Relaxed crystal structures

Ni2Co3O8 (Imm2), relaxed in r2SCAN:
{"group": "Imm2", "cell": {"a": 5.644, "b": 5.633, "c": 7.958}, "sites": [["Co", "2a", 0, 0, 0.626], ["Co", "4d", 0, 0.2446, 0.0059], ["Ni", "4c", 0.246, 0, 0.251], ["O", "4d", 0, 0.2184, 0.2389], ["O", "4d", 0, 0.275, 0.765], ["O", "4c", 0.2204, 0, 0.0195], ["O", "4c", 0.2761, 0, 0.4899]]}
